Relaxed crystal structures

Cu2GaSe2S (Cc), relaxed in r2SCAN:
{"group": "Cc", "cell": {"a": 6.703, "b": 11.556, "c": 6.662, "beta": 110.13}, "sites": [["Cu", "4a", 0, 0.0747, 0], ["Cu", "4a", 0.017, 0.2398, 0.5215], ["Ga", "4a", 0.0344, 0.4133, 0.0265], ["Se", "4a", 0.388, 0.0853, 0.1368], ["Se", "4a", 0.3929, 0.2557, 0.6416], ["S", "4a", 0.3959, 0.4179, 0.141]]}

Cu2GeSe2S (Cc), relaxed in r2SCAN:
{"group": "Cc", "cell": {"a": 6.647, "b": 11.625, "c": 6.716, "beta": 109.26}, "sites": [["Cu", "4a", 0, 0.0753, 0], ["Cu", "4a", 0.019, 0.2411, 0.5245], ["Ge", "4a", 0.0426, 0.4125, 0.0372], ["Se", "4a", 0.3929, 0.0854, 0.1458], ["Se", "4a", 0.4, 0.2524, 0.6464], ["S", "4a", 0.399, 0.4178, 0.1416]]}

Cu3AsSe2S2 (C2), relaxed in r2SCANh:
{"group": "C2", "cell": {"a": 11.963, "b": 5.402, "c": 5.414, "beta": 116.27}, "sites": [["Cu", "2a", 0, 0, 0], ["Cu", "4c", 0.2505, 0.4829, 0.2799], ["As", "2b", 0, 0.4694, 0.5], ["Se", "4c", 0.1293, 0.726, 0.8751], ["S", "4c", 0.1227, 0.2353, 0.3771]]}

Cu2GaBS4 (I-4), relaxed in r2SCAN:
{"group": "I-4", "cell": {"a": 5.138, "c": 9.851}, "sites": [["Cu", "2a", 0, 0, 0], ["Cu", "2c", 0, 0.5, 0.25], ["Ga", "2b", 0, 0, 0.5], ["B", "2d", 0, 0.5, 0.75], ["S", "8g", 0.2185, 0.2778, 0.8627]]}

CuGaSeS (I212121), relaxed in r2SCANh:
{"group": "I2_12_12_1", "cell": {"a": 5.437, "b": 5.486, "c": 10.787}, "sites": [["Cu", "4c", 0, 0.25, 0.1098], ["Ga", "4c", 0, 0.25, 0.622], ["Se", "4a", 0.7575, 0, 0.25], ["S", "4b", 0.25, 0.9915, 0]]}

Cu2BeGeS4 (I-42m), relaxed in r2SCAN:
{"group": "I-42m", "cell": {"a": 5.072, "c": 10.663}, "sites": [["Cu", "4d", 0, 0.5, 0.25], ["Be", "2a", 0, 0, 0], ["Ge", "2b", 0, 0, 0.5], ["S", "8i", 0.2398, 0.2398, 0.1198]]}

Cu2BeGeS4 (I-4), relaxed in r2SCAN:
{"group": "I-4", "cell": {"a": 5.21, "c": 10.098}, "sites": [["Cu", "2a", 0, 0, 0], ["Cu", "2c", 0, 0.5, 0.25], ["Ge", "2b", 0, 0, 0.5], ["Be", "2d", 0, 0.5, 0.75], ["S", "8g", 0.2395, 0.2667, 0.8693]]}

YCu3S3 (R-3), relaxed in r2SCAN:
{"group": "R-3", "cell": {"a": 6.658, "c": 19.115}, "sites": [["Y", "6c", 0, 0, 0.1665], ["Cu", "18f", 0.0001, 0.3389, 0.6237], ["S", "18f", -0.0002, 0.334, 0.0824]]}
